Relaxed structures from a DFT study of ZnEt2 adsorbed on TiN(111), with a full layer of O in the places of the next N

They can include metastable forms and reference structures, such as a clean host or a free molecule. Learned potentials proposed many of the starting structures, and made any amorphous part.

A slab (C4H10N57O38Ti76Zn), relaxed in r2SCAN+rVV10 with the first 76 atoms held:
186
Lattice="13.0203 0 0 -6.5102 11.2759 0 0 0 33" pbc="T T F"
O 1.713 0.198 5
O 6.853 0.791 5
O 11.992 1.385 5
O 4.112 1.978 5
O 9.251 2.572 5
O 1.371 3.165 5
O 6.51 3.759 5
O -1.371 4.352 5
O 3.769 4.946 5
O 8.909 5.539 5
O 1.028 6.133 5
O 6.168 6.726 5
O -1.713 7.319 5
O 3.426 7.913 5
O -4.454 8.506 5
O 0.685 9.1 5
O 5.825 9.693 5
O -2.056 10.287 5
O 3.084 10.88 5
Ti 3.426 0.396 5.95
Ti 8.566 0.989 5.95
Ti 0.685 1.583 5.95
Ti 5.825 2.176 5.95
Ti 10.964 2.769 5.95
Ti 3.084 3.363 5.95
Ti 8.223 3.957 5.95
Ti 0.343 4.55 5.95
Ti 5.482 5.143 5.95
Ti -2.398 5.737 5.95
Ti 2.741 6.33 5.95
Ti 7.881 6.924 5.95
Ti 0 7.517 5.95
Ti 5.14 8.111 5.95
Ti -2.741 8.704 5.95
Ti 2.398 9.298 5.95
Ti -5.482 9.891 5.95
Ti -0.343 10.485 5.95
Ti 4.797 11.078 5.95
N 0 0 7.17
N 5.14 0.594 7.17
N 10.279 1.187 7.17
N 2.398 1.78 7.17
N 7.538 2.374 7.17
N -0.343 2.967 7.17
N 4.797 3.561 7.17
N 9.937 4.154 7.17
N 2.056 4.748 7.17
N 7.195 5.341 7.17
N -0.685 5.935 7.17
N 4.454 6.528 7.17
N -3.426 7.122 7.17
N 1.713 7.715 7.17
N 6.853 8.309 7.17
N -1.028 8.902 7.17
N 4.112 9.495 7.17
N -3.769 10.089 7.17
N 1.371 10.682 7.17
Ti 1.713 0.198 8.389
Ti 6.853 0.791 8.389
Ti 11.992 1.385 8.389
Ti 4.112 1.978 8.389
Ti 9.251 2.572 8.389
Ti 1.371 3.165 8.389
Ti 6.51 3.759 8.389
Ti -1.371 4.352 8.389
Ti 3.769 4.946 8.389
Ti 8.909 5.539 8.389
Ti 1.028 6.133 8.389
Ti 6.168 6.726 8.389
Ti -1.713 7.319 8.389
Ti 3.426 7.913 8.389
Ti -4.454 8.506 8.389
Ti 0.685 9.1 8.389
Ti 5.825 9.693 8.389
Ti -2.056 10.287 8.389
Ti 3.084 10.88 8.389
N 3.426 0.395 9.607
N 8.566 0.988 9.607
N 0.685 1.582 9.607
N 5.825 2.176 9.606
N 10.964 2.769 9.606
N 3.084 3.363 9.607
N 8.224 3.956 9.607
N 0.343 4.549 9.606
N 5.483 5.143 9.607
N -2.399 5.736 9.606
N 2.742 6.33 9.606
N 7.881 6.923 9.607
N 0 7.517 9.606
N 5.14 8.11 9.607
N -2.741 8.703 9.606
N 2.399 9.296 9.607
N -5.482 9.89 9.607
N -0.343 10.484 9.607
N 4.797 11.078 9.607
Ti 5.14 0.593 10.812
Ti 10.278 1.185 10.811
Ti 2.398 1.78 10.813
Ti 7.538 2.373 10.813
Ti -0.343 2.967 10.813
Ti 4.797 3.559 10.813
Ti 9.938 4.153 10.815
Ti 2.056 4.748 10.814
Ti 7.196 5.34 10.815
Ti -0.685 5.933 10.813
Ti 4.454 6.526 10.813
Ti -3.425 7.12 10.814
Ti 1.713 7.712 10.813
Ti 6.853 8.307 10.814
Ti -1.028 8.9 10.813
Ti 4.112 9.495 10.813
Ti -3.769 10.087 10.811
Ti 1.372 10.68 10.812
Ti -6.509 11.274 10.812
N 1.714 0.196 12.056
N 6.853 0.789 12.055
N 11.993 1.381 12.054
N 4.113 1.976 12.056
N 9.251 2.569 12.055
N 1.373 3.161 12.054
N 6.511 3.756 12.056
N -1.37 4.35 12.054
N 3.769 4.944 12.056
N 8.908 5.537 12.056
N 1.029 6.131 12.055
N 6.168 6.724 12.057
N -1.712 7.317 12.054
N 3.427 7.911 12.056
N -4.454 8.504 12.056
N 0.688 9.1 12.054
N 5.826 9.691 12.056
N -2.055 10.286 12.054
N 3.085 10.878 12.056
Ti 3.432 0.39 13.297
Ti 8.572 0.985 13.297
Ti 0.691 1.579 13.305
Ti 5.829 2.174 13.3
Ti 10.967 2.765 13.295
Ti 3.087 3.361 13.297
Ti 8.229 3.953 13.301
Ti 0.345 4.546 13.285
Ti 5.486 5.14 13.296
Ti -2.393 5.731 13.288
Ti 2.744 6.325 13.301
Ti 7.887 6.918 13.3
Ti 0.003 7.51 13.287
Ti 5.145 8.106 13.299
Ti -2.738 8.699 13.296
Ti 2.401 9.292 13.299
Ti -5.477 9.886 13.297
Ti -0.338 10.48 13.3
Ti 4.801 11.073 13.297
O 5.141 0.591 14.223
O 10.281 1.184 14.223
O 2.398 1.777 14.224
O 7.538 2.37 14.223
O -0.343 2.96 14.212
O 4.797 3.557 14.224
O 9.938 4.15 14.225
O 2.055 4.747 14.227
O 7.196 5.338 14.225
O -0.684 5.933 14.242
O 4.454 6.525 14.224
O -3.424 7.119 14.227
O 1.715 7.711 14.224
O 6.854 8.305 14.224
O -1.027 8.903 14.212
O 4.112 9.492 14.223
O -3.768 10.086 14.223
O 1.37 10.679 14.224
O -6.509 11.274 14.223
H 1.202 3.508 16.412
H -1.372 3.727 16.406
H 0.165 8.27 16.398
H -2.424 8.357 16.484
Zn -0.565 5.978 17.132
C -0.751 4.05 17.246
C -0.419 7.909 17.249
H 0.408 2.197 17.271
C 0.571 3.281 17.274
C -1.773 8.619 17.322
H -1.66 9.709 17.309
H 0.176 8.133 18.141
H 1.156 3.515 18.166
H -1.33 3.841 18.152
H -2.314 8.361 18.235

A slab (C4H10N57O38Ti76Zn), relaxed in r2SCAN+rVV10 with the first 76 atoms held:
186
Lattice="13.0203 0 0 -6.5102 11.2759 0 0 0 33" pbc="T T F"
O 1.713 0.198 5
O 6.853 0.791 5
O 11.992 1.385 5
O 4.112 1.978 5
O 9.251 2.572 5
O 1.371 3.165 5
O 6.51 3.759 5
O -1.371 4.352 5
O 3.769 4.946 5
O 8.909 5.539 5
O 1.028 6.133 5
O 6.168 6.726 5
O -1.713 7.319 5
O 3.426 7.913 5
O -4.454 8.506 5
O 0.685 9.1 5
O 5.825 9.693 5
O -2.056 10.287 5
O 3.084 10.88 5
Ti 3.426 0.396 5.95
Ti 8.566 0.989 5.95
Ti 0.685 1.583 5.95
Ti 5.825 2.176 5.95
Ti 10.964 2.769 5.95
Ti 3.084 3.363 5.95
Ti 8.223 3.957 5.95
Ti 0.343 4.55 5.95
Ti 5.482 5.143 5.95
Ti -2.398 5.737 5.95
Ti 2.741 6.33 5.95
Ti 7.881 6.924 5.95
Ti 0 7.517 5.95
Ti 5.14 8.111 5.95
Ti -2.741 8.704 5.95
Ti 2.398 9.298 5.95
Ti -5.482 9.891 5.95
Ti -0.343 10.485 5.95
Ti 4.797 11.078 5.95
N 0 0 7.17
N 5.14 0.594 7.17
N 10.279 1.187 7.17
N 2.398 1.78 7.17
N 7.538 2.374 7.17
N -0.343 2.967 7.17
N 4.797 3.561 7.17
N 9.937 4.154 7.17
N 2.056 4.748 7.17
N 7.195 5.341 7.17
N -0.685 5.935 7.17
N 4.454 6.528 7.17
N -3.426 7.122 7.17
N 1.713 7.715 7.17
N 6.853 8.309 7.17
N -1.028 8.902 7.17
N 4.112 9.495 7.17
N -3.769 10.089 7.17
N 1.371 10.682 7.17
Ti 1.713 0.198 8.389
Ti 6.853 0.791 8.389
Ti 11.992 1.385 8.389
Ti 4.112 1.978 8.389
Ti 9.251 2.572 8.389
Ti 1.371 3.165 8.389
Ti 6.51 3.759 8.389
Ti -1.371 4.352 8.389
Ti 3.769 4.946 8.389
Ti 8.909 5.539 8.389
Ti 1.028 6.133 8.389
Ti 6.168 6.726 8.389
Ti -1.713 7.319 8.389
Ti 3.426 7.913 8.389
Ti -4.454 8.506 8.389
Ti 0.685 9.1 8.389
Ti 5.825 9.693 8.389
Ti -2.056 10.287 8.389
Ti 3.084 10.88 8.389
N 3.426 0.395 9.607
N 8.567 0.988 9.607
N 0.685 1.582 9.606
N 5.826 2.175 9.606
N 10.964 2.769 9.607
N 3.084 3.362 9.606
N 8.224 3.956 9.607
N 0.342 4.55 9.606
N 5.482 5.143 9.606
N -2.399 5.736 9.607
N 2.741 6.33 9.606
N 7.881 6.923 9.607
N 0 7.517 9.607
N 5.14 8.111 9.607
N -2.741 8.704 9.607
N 2.398 9.297 9.607
N -5.482 9.89 9.607
N -0.343 10.484 9.606
N 4.797 11.077 9.606
Ti 0 0 10.814
Ti 5.14 0.591 10.812
Ti 10.28 1.185 10.815
Ti 2.398 1.78 10.813
Ti 7.538 2.373 10.812
Ti -0.343 2.967 10.813
Ti 4.798 3.559 10.81
Ti 9.938 4.152 10.815
Ti 2.056 4.747 10.812
Ti 7.195 5.34 10.812
Ti -0.686 5.933 10.815
Ti 4.455 6.528 10.812
Ti -3.427 7.121 10.812
Ti 1.714 7.713 10.812
Ti 6.854 8.306 10.813
Ti -1.028 8.902 10.813
Ti 4.111 9.495 10.812
Ti -3.77 10.089 10.815
Ti 1.371 10.681 10.812
N 1.715 0.195 12.055
N 6.854 0.789 12.055
N 11.992 1.383 12.055
N 4.113 1.976 12.053
N 9.251 2.569 12.056
N 1.37 3.164 12.052
N 6.511 3.756 12.055
N -1.37 4.35 12.057
N 3.771 4.945 12.053
N 8.909 5.537 12.056
N 1.03 6.132 12.055
N 6.168 6.724 12.055
N -1.713 7.318 12.056
N 3.427 7.911 12.055
N -4.454 8.504 12.056
N 0.685 9.098 12.056
N 5.825 9.691 12.055
N -2.055 10.285 12.057
N 3.084 10.878 12.056
Ti 3.428 0.39 13.298
Ti 8.571 0.986 13.297
Ti 0.688 1.577 13.285
Ti 5.828 2.174 13.297
Ti 10.974 2.764 13.294
Ti 3.088 3.359 13.291
Ti 8.228 3.951 13.299
Ti 0.345 4.542 13.289
Ti 5.486 5.14 13.296
Ti -2.393 5.732 13.302
Ti 2.743 6.326 13.3
Ti 7.885 6.919 13.299
Ti 0.004 7.512 13.299
Ti 5.143 8.106 13.298
Ti -2.737 8.699 13.297
Ti 2.402 9.295 13.296
Ti -5.478 9.887 13.298
Ti -0.34 10.482 13.302
Ti 4.8 11.074 13.301
O 5.14 0.592 14.222
O 10.28 1.183 14.226
O 2.399 1.787 14.218
O 7.537 2.371 14.223
O -0.337 2.962 14.237
O 4.795 3.557 14.223
O 9.935 4.151 14.222
O 2.061 4.742 14.222
O 7.195 5.338 14.223
O -0.685 5.934 14.22
O 4.454 6.525 14.223
O -3.426 7.118 14.225
O 1.714 7.711 14.224
O 6.853 8.306 14.223
O -1.026 8.9 14.224
O 4.112 9.492 14.224
O -3.769 10.088 14.226
O 1.37 10.68 14.223
O 6.508 11.272 14.222
H 1.283 0.46 16.367
H -1.701 4.231 16.395
H 0.688 5.192 16.409
H 3.657 1.454 16.49
C 1.648 1.01 17.24
Zn 0.951 2.818 17.16
H -1.6 5.762 17.25
C 3.174 0.939 17.324
C 0.272 4.632 17.252
C -1.255 4.722 17.262
H -2.978 11.18 17.307
H 1.195 0.527 18.113
H 3.553 1.394 18.242
H -1.684 4.252 18.151
H 0.688 5.092 18.155

A slab (C4H10N57O38Ti76Zn), relaxed in r2SCAN+rVV10 with the first 76 atoms held:
186
Lattice="13.0203 0 0 -6.5102 11.2759 0 0 0 33" pbc="T T F"
O 1.713 0.198 5
O 6.853 0.791 5
O 11.992 1.385 5
O 4.112 1.978 5
O 9.251 2.572 5
O 1.371 3.165 5
O 6.51 3.759 5
O -1.371 4.352 5
O 3.769 4.946 5
O 8.909 5.539 5
O 1.028 6.133 5
O 6.168 6.726 5
O -1.713 7.319 5
O 3.426 7.913 5
O -4.454 8.506 5
O 0.685 9.1 5
O 5.825 9.693 5
O -2.056 10.287 5
O 3.084 10.88 5
Ti 3.426 0.396 5.95
Ti 8.566 0.989 5.95
Ti 0.685 1.583 5.95
Ti 5.825 2.176 5.95
Ti 10.964 2.769 5.95
Ti 3.084 3.363 5.95
Ti 8.223 3.957 5.95
Ti 0.343 4.55 5.95
Ti 5.482 5.143 5.95
Ti -2.398 5.737 5.95
Ti 2.741 6.33 5.95
Ti 7.881 6.924 5.95
Ti 0 7.517 5.95
Ti 5.14 8.111 5.95
Ti -2.741 8.704 5.95
Ti 2.398 9.298 5.95
Ti -5.482 9.891 5.95
Ti -0.343 10.485 5.95
Ti 4.797 11.078 5.95
N 0 0 7.17
N 5.14 0.594 7.17
N 10.279 1.187 7.17
N 2.398 1.78 7.17
N 7.538 2.374 7.17
N -0.343 2.967 7.17
N 4.797 3.561 7.17
N 9.937 4.154 7.17
N 2.056 4.748 7.17
N 7.195 5.341 7.17
N -0.685 5.935 7.17
N 4.454 6.528 7.17
N -3.426 7.122 7.17
N 1.713 7.715 7.17
N 6.853 8.309 7.17
N -1.028 8.902 7.17
N 4.112 9.495 7.17
N -3.769 10.089 7.17
N 1.371 10.682 7.17
Ti 1.713 0.198 8.389
Ti 6.853 0.791 8.389
Ti 11.992 1.385 8.389
Ti 4.112 1.978 8.389
Ti 9.251 2.572 8.389
Ti 1.371 3.165 8.389
Ti 6.51 3.759 8.389
Ti -1.371 4.352 8.389
Ti 3.769 4.946 8.389
Ti 8.909 5.539 8.389
Ti 1.028 6.133 8.389
Ti 6.168 6.726 8.389
Ti -1.713 7.319 8.389
Ti 3.426 7.913 8.389
Ti -4.454 8.506 8.389
Ti 0.685 9.1 8.389
Ti 5.825 9.693 8.389
Ti -2.056 10.287 8.389
Ti 3.084 10.88 8.389
N 3.427 0.395 9.606
N 8.566 0.988 9.607
N 0.685 1.582 9.607
N 5.826 2.175 9.607
N 10.965 2.768 9.606
N 3.084 3.362 9.607
N 8.223 3.955 9.607
N 0.343 4.549 9.606
N 5.483 5.143 9.607
N -2.399 5.736 9.606
N 2.741 6.33 9.607
N 7.881 6.923 9.607
N 0 7.517 9.606
N 5.14 8.11 9.607
N -2.74 8.703 9.607
N 2.399 9.297 9.607
N -5.482 9.89 9.607
N -0.342 10.484 9.607
N 4.797 11.078 9.607
Ti 5.139 0.592 10.812
Ti 10.279 1.187 10.815
Ti 2.399 1.778 10.812
Ti 7.539 2.372 10.816
Ti -0.343 2.966 10.812
Ti 4.797 3.56 10.813
Ti 9.937 4.152 10.812
Ti 2.057 4.746 10.81
Ti 7.196 5.339 10.814
Ti -0.685 5.933 10.812
Ti 4.454 6.527 10.813
Ti -3.427 7.12 10.813
Ti 1.714 7.714 10.813
Ti 6.853 8.308 10.812
Ti -1.027 8.899 10.815
Ti 4.113 9.494 10.813
Ti -3.768 10.088 10.812
Ti 1.371 10.681 10.813
Ti -6.51 11.275 10.813
N 1.714 0.196 12.055
N 6.854 0.789 12.057
N 11.994 1.383 12.056
N 4.113 1.976 12.056
N 9.252 2.57 12.057
N 1.373 3.162 12.053
N 6.51 3.757 12.056
N -1.37 4.349 12.052
N 3.77 4.943 12.056
N 8.908 5.537 12.054
N 1.029 6.131 12.054
N 6.168 6.724 12.056
N -1.711 7.319 12.054
N 3.427 7.911 12.056
N -4.454 8.505 12.055
N 0.686 9.098 12.057
N 5.825 9.692 12.056
N -2.055 10.286 12.056
N 3.084 10.879 12.057
Ti 3.43 0.392 13.301
Ti 8.572 0.986 13.305
Ti 0.688 1.579 13.299
Ti 5.83 2.173 13.299
Ti 10.966 2.769 13.293
Ti 3.088 3.36 13.296
Ti 8.232 3.955 13.293
Ti 0.347 4.546 13.292
Ti 5.489 5.138 13.299
Ti -2.395 5.735 13.282
Ti 2.746 6.325 13.298
Ti 7.884 6.92 13.3
Ti 0.002 7.514 13.3
Ti 5.143 8.107 13.298
Ti -2.737 8.701 13.296
Ti 2.402 9.293 13.297
Ti -5.478 9.887 13.295
Ti -0.338 10.481 13.297
Ti 4.801 11.074 13.299
O 5.14 0.591 14.224
O 10.281 1.183 14.223
O 2.398 1.777 14.223
O 7.537 2.371 14.223
O -0.337 2.967 14.221
O 4.797 3.558 14.224
O 9.942 4.158 14.233
O 2.055 4.745 14.224
O 7.197 5.34 14.226
O -0.683 5.924 14.223
O 4.455 6.525 14.223
O -3.429 7.118 14.219
O 1.715 7.71 14.222
O 6.853 8.305 14.223
O -1.028 8.898 14.224
O 4.113 9.493 14.223
O -3.768 10.087 14.223
O 1.372 10.68 14.225
O -6.509 11.275 14.224
H -2.089 7.237 16.347
H 11.476 2.499 16.436
H 8.93 2.827 16.41
H 0.45 6.834 16.484
Zn -1.858 4.875 17.165
C -1.61 6.799 17.227
H 9.402 1.397 17.313
C 9.479 2.49 17.291
C 10.937 2.952 17.274
C -0.143 7.226 17.314
H -0.039 8.317 17.291
H -2.167 7.172 18.094
H 11.453 2.617 18.181
H 8.943 2.866 18.166
H 0.329 6.878 18.235

A slab (C4H10N57O38Ti76Zn), relaxed in r2SCAN+rVV10 with the first 76 atoms held:
186
Lattice="13.0203 0 0 -6.5102 11.2759 0 0 0 33" pbc="T T F"
O 1.713 0.198 5
O 6.853 0.791 5
O 11.992 1.385 5
O 4.112 1.978 5
O 9.251 2.572 5
O 1.371 3.165 5
O 6.51 3.759 5
O -1.371 4.352 5
O 3.769 4.946 5
O 8.909 5.539 5
O 1.028 6.133 5
O 6.168 6.726 5
O -1.713 7.319 5
O 3.426 7.913 5
O -4.454 8.506 5
O 0.685 9.1 5
O 5.825 9.693 5
O -2.056 10.287 5
O 3.084 10.88 5
Ti 3.426 0.396 5.95
Ti 8.566 0.989 5.95
Ti 0.685 1.583 5.95
Ti 5.825 2.176 5.95
Ti 10.964 2.769 5.95
Ti 3.084 3.363 5.95
Ti 8.223 3.957 5.95
Ti 0.343 4.55 5.95
Ti 5.482 5.143 5.95
Ti -2.398 5.737 5.95
Ti 2.741 6.33 5.95
Ti 7.881 6.924 5.95
Ti 0 7.517 5.95
Ti 5.14 8.111 5.95
Ti -2.741 8.704 5.95
Ti 2.398 9.298 5.95
Ti -5.482 9.891 5.95
Ti -0.343 10.485 5.95
Ti 4.797 11.078 5.95
N 0 0 7.17
N 5.14 0.594 7.17
N 10.279 1.187 7.17
N 2.398 1.78 7.17
N 7.538 2.374 7.17
N -0.343 2.967 7.17
N 4.797 3.561 7.17
N 9.937 4.154 7.17
N 2.056 4.748 7.17
N 7.195 5.341 7.17
N -0.685 5.935 7.17
N 4.454 6.528 7.17
N -3.426 7.122 7.17
N 1.713 7.715 7.17
N 6.853 8.309 7.17
N -1.028 8.902 7.17
N 4.112 9.495 7.17
N -3.769 10.089 7.17
N 1.371 10.682 7.17
Ti 1.713 0.198 8.389
Ti 6.853 0.791 8.389
Ti 11.992 1.385 8.389
Ti 4.112 1.978 8.389
Ti 9.251 2.572 8.389
Ti 1.371 3.165 8.389
Ti 6.51 3.759 8.389
Ti -1.371 4.352 8.389
Ti 3.769 4.946 8.389
Ti 8.909 5.539 8.389
Ti 1.028 6.133 8.389
Ti 6.168 6.726 8.389
Ti -1.713 7.319 8.389
Ti 3.426 7.913 8.389
Ti -4.454 8.506 8.389
Ti 0.685 9.1 8.389
Ti 5.825 9.693 8.389
Ti -2.056 10.287 8.389
Ti 3.084 10.88 8.389
N 3.426 0.395 9.607
N 8.566 0.988 9.606
N 0.685 1.581 9.607
N 5.825 2.175 9.607
N 10.964 2.769 9.607
N 3.084 3.362 9.607
N 8.224 3.957 9.607
N 0.343 4.548 9.607
N 5.482 5.142 9.607
N -2.399 5.736 9.607
N 2.742 6.329 9.606
N 7.881 6.923 9.607
N 0 7.516 9.607
N 5.14 8.109 9.606
N -2.741 8.703 9.607
N 2.398 9.296 9.606
N -5.482 9.89 9.607
N -0.343 10.484 9.606
N 4.798 11.077 9.606
Ti 5.138 0.592 10.813
Ti 10.278 1.185 10.812
Ti 2.398 1.779 10.813
Ti 7.539 2.373 10.812
Ti -0.343 2.964 10.814
Ti 4.797 3.558 10.813
Ti 9.937 4.152 10.814
Ti 2.056 4.747 10.812
Ti 7.195 5.34 10.813
Ti -0.686 5.933 10.813
Ti 4.455 6.527 10.814
Ti -3.426 7.12 10.813
Ti 1.713 7.712 10.812
Ti 6.852 8.307 10.815
Ti -1.028 8.901 10.813
Ti 4.112 9.494 10.81
Ti -3.769 10.086 10.811
Ti 1.371 10.68 10.811
Ti 6.509 11.274 10.814
N 1.714 0.196 12.055
N 6.852 0.789 12.053
N 11.994 1.384 12.055
N 4.112 1.976 12.056
N 9.252 2.57 12.055
N 1.371 3.162 12.056
N 6.511 3.756 12.056
N -1.37 4.35 12.056
N 3.769 4.943 12.056
N 8.909 5.537 12.057
N 1.029 6.129 12.055
N 6.168 6.723 12.057
N -1.713 7.316 12.056
N 3.428 7.91 12.054
N -4.453 8.504 12.056
N 0.684 9.097 12.053
N 5.825 9.689 12.055
N -2.055 10.284 12.056
N 3.085 10.877 12.051
Ti 3.432 0.39 13.296
Ti 8.572 0.986 13.29
Ti 0.689 1.577 13.306
Ti 5.829 2.172 13.299
Ti 10.968 2.761 13.295
Ti 3.089 3.358 13.296
Ti 8.227 3.951 13.298
Ti 0.346 4.545 13.296
Ti 5.487 5.141 13.299
Ti -2.394 5.73 13.303
Ti 2.745 6.324 13.301
Ti 7.884 6.918 13.298
Ti 0.005 7.511 13.297
Ti 5.144 8.109 13.295
Ti -2.737 8.699 13.298
Ti 2.403 9.292 13.284
Ti -5.476 9.884 13.298
Ti -0.338 10.479 13.301
Ti 4.801 11.072 13.286
O 5.143 0.59 14.223
O 10.276 1.179 14.228
O 2.398 1.777 14.224
O 7.539 2.367 14.224
O -0.342 2.962 14.224
O 4.798 3.557 14.223
O 9.937 4.15 14.225
O 2.057 4.745 14.223
O 7.196 5.337 14.225
O -0.685 5.931 14.224
O 4.453 6.526 14.226
O -3.425 7.118 14.224
O 1.715 7.71 14.221
O 6.852 8.307 14.226
O -1.025 8.9 14.224
O 4.104 9.492 14.233
O -3.769 10.086 14.224
O 1.374 10.682 14.211
O -6.507 11.272 14.216
H 11.808 1.275 16.395
H 1.309 9.09 16.366
H 5.872 10.04 16.42
H 7.283 0.322 16.55
Zn 3.475 10.107 17.139
C 1.583 9.684 17.242
C 12.201 0.755 17.271
H 0.262 0.932 17.287
C 5.364 10.537 17.253
H -0.394 10.601 17.407
C 0.661 10.898 17.381
H 1.465 9.02 18.106
H 11.782 1.25 18.15
H 5.738 10.057 18.165
H 7.369 0.179 18.3

A slab (C4H10N57O38Ti76Zn), relaxed in rev-vdW-DF2 with the first 76 atoms held:
186
Lattice="13.0385 0 0 -6.5193 11.2917 0 0 0 33.0462" pbc="T T F"
O 1.715 0.198 5.007
O 6.863 0.792 5.007
O 12.009 1.387 5.007
O 4.118 1.981 5.007
O 9.264 2.576 5.007
O 1.373 3.169 5.007
O 6.519 3.764 5.007
O -1.373 4.358 5.007
O 3.774 4.953 5.007
O 8.921 5.547 5.007
O 1.029 6.142 5.007
O 6.177 6.735 5.007
O -1.715 7.329 5.007
O 3.431 7.924 5.007
O -4.46 8.518 5.007
O 0.686 9.113 5.007
O 5.833 9.707 5.007
O -2.059 10.301 5.007
O 3.088 10.895 5.007
Ti 3.431 0.397 5.958
Ti 8.578 0.99 5.958
Ti 0.686 1.585 5.958
Ti 5.833 2.179 5.958
Ti 10.979 2.773 5.958
Ti 3.088 3.368 5.958
Ti 8.234 3.962 5.958
Ti 0.344 4.556 5.958
Ti 5.49 5.15 5.958
Ti -2.401 5.745 5.958
Ti 2.745 6.339 5.958
Ti 7.892 6.934 5.958
Ti 0 7.527 5.958
Ti 5.147 8.122 5.958
Ti -2.745 8.716 5.958
Ti 2.401 9.311 5.958
Ti -5.49 9.905 5.958
Ti -0.344 10.5 5.958
Ti 4.804 11.094 5.958
N 0 0 7.18
N 5.147 0.595 7.18
N 10.293 1.189 7.18
N 2.401 1.782 7.18
N 7.549 2.377 7.18
N -0.344 2.971 7.18
N 4.804 3.566 7.18
N 9.951 4.16 7.18
N 2.059 4.755 7.18
N 7.205 5.348 7.18
N -0.686 5.943 7.18
N 4.46 6.537 7.18
N -3.431 7.132 7.18
N 1.715 7.726 7.18
N 6.863 8.321 7.18
N -1.029 8.915 7.18
N 4.118 9.508 7.18
N -3.774 10.103 7.18
N 1.373 10.697 7.18
Ti 1.715 0.198 8.401
Ti 6.863 0.792 8.401
Ti 12.009 1.387 8.401
Ti 4.118 1.981 8.401
Ti 9.264 2.576 8.401
Ti 1.373 3.169 8.401
Ti 6.519 3.764 8.401
Ti -1.373 4.358 8.401
Ti 3.774 4.953 8.401
Ti 8.921 5.547 8.401
Ti 1.029 6.142 8.401
Ti 6.177 6.735 8.401
Ti -1.715 7.329 8.401
Ti 3.431 7.924 8.401
Ti -4.46 8.518 8.401
Ti 0.686 9.113 8.401
Ti 5.833 9.707 8.401
Ti -2.059 10.301 8.401
Ti 3.088 10.895 8.401
N 3.431 0.396 9.619
N 8.578 0.99 9.62
N 0.686 1.584 9.619
N 5.834 2.178 9.62
N 10.979 2.773 9.62
N 3.089 3.367 9.619
N 8.235 3.962 9.62
N 0.343 4.556 9.619
N 5.49 5.15 9.62
N -2.402 5.744 9.62
N 2.745 6.339 9.62
N 7.892 6.933 9.62
N 0 7.527 9.62
N 5.147 8.122 9.62
N -2.745 8.716 9.62
N 2.402 9.31 9.62
N -5.49 9.904 9.62
N -0.343 10.499 9.62
N 4.804 11.093 9.62
Ti 0 -0.001 10.829
Ti 5.147 0.593 10.829
Ti 10.294 1.187 10.83
Ti 2.402 1.782 10.828
Ti 7.548 2.377 10.829
Ti -0.343 2.971 10.828
Ti 4.804 3.565 10.828
Ti 9.952 4.159 10.831
Ti 2.059 4.753 10.828
Ti 7.205 5.348 10.83
Ti -0.686 5.942 10.83
Ti 4.461 6.537 10.829
Ti -3.431 7.131 10.829
Ti 1.716 7.725 10.829
Ti 6.863 8.319 10.829
Ti -1.029 8.914 10.83
Ti 4.117 9.508 10.829
Ti -3.775 10.103 10.831
Ti 1.372 10.697 10.829
N 1.717 0.195 12.068
N 6.863 0.79 12.071
N 12.008 1.384 12.068
N 4.119 1.979 12.068
N 9.264 2.573 12.071
N 1.373 3.169 12.065
N 6.52 3.762 12.071
N -1.373 4.356 12.07
N 3.776 4.952 12.069
N 8.922 5.545 12.071
N 1.031 6.141 12.069
N 6.177 6.734 12.071
N -1.715 7.328 12.071
N 3.432 7.922 12.071
N -4.46 8.516 12.071
N 0.686 9.111 12.071
N 5.833 9.705 12.07
N -2.058 10.299 12.071
N 3.088 10.894 12.071
Ti 3.432 0.393 13.311
Ti 8.583 0.987 13.316
Ti 0.689 1.581 13.296
Ti 5.836 2.176 13.314
Ti 10.988 2.769 13.309
Ti 3.091 3.364 13.308
Ti 8.24 3.958 13.317
Ti 0.345 4.549 13.303
Ti 5.493 5.146 13.314
Ti -2.397 5.741 13.316
Ti 2.746 6.333 13.316
Ti 7.895 6.93 13.316
Ti 0.002 7.522 13.317
Ti 5.15 8.117 13.315
Ti -2.743 8.713 13.315
Ti 2.405 9.307 13.314
Ti -5.487 9.902 13.313
Ti -0.341 10.497 13.319
Ti 4.808 11.09 13.317
O 5.146 0.593 14.251
O 10.296 1.186 14.254
O 2.401 1.787 14.251
O 7.549 2.375 14.252
O -0.338 2.966 14.26
O 4.802 3.562 14.252
O 9.951 4.157 14.251
O 2.061 4.75 14.251
O 7.206 5.346 14.251
O -0.684 5.94 14.251
O 4.46 6.534 14.251
O -3.43 7.129 14.253
O 1.716 7.722 14.252
O 6.863 8.318 14.252
O -1.028 8.912 14.253
O 4.118 9.507 14.252
O -3.775 10.103 14.253
O 1.372 10.695 14.252
O 6.519 11.29 14.25
H 1.234 0.326 16.481
H -1.665 4.155 16.514
H 0.76 5.041 16.526
H 3.653 1.234 16.578
Zn 0.976 2.675 17.323
C 3.169 0.72 17.422
C 1.644 0.83 17.37
C 0.316 4.521 17.39
C -1.209 4.638 17.391
H -1.528 5.696 17.372
H -3.025 10.957 17.379
H 1.182 0.352 18.25
H 3.583 1.148 18.347
H -1.657 4.182 18.286
H 0.75 4.978 18.296
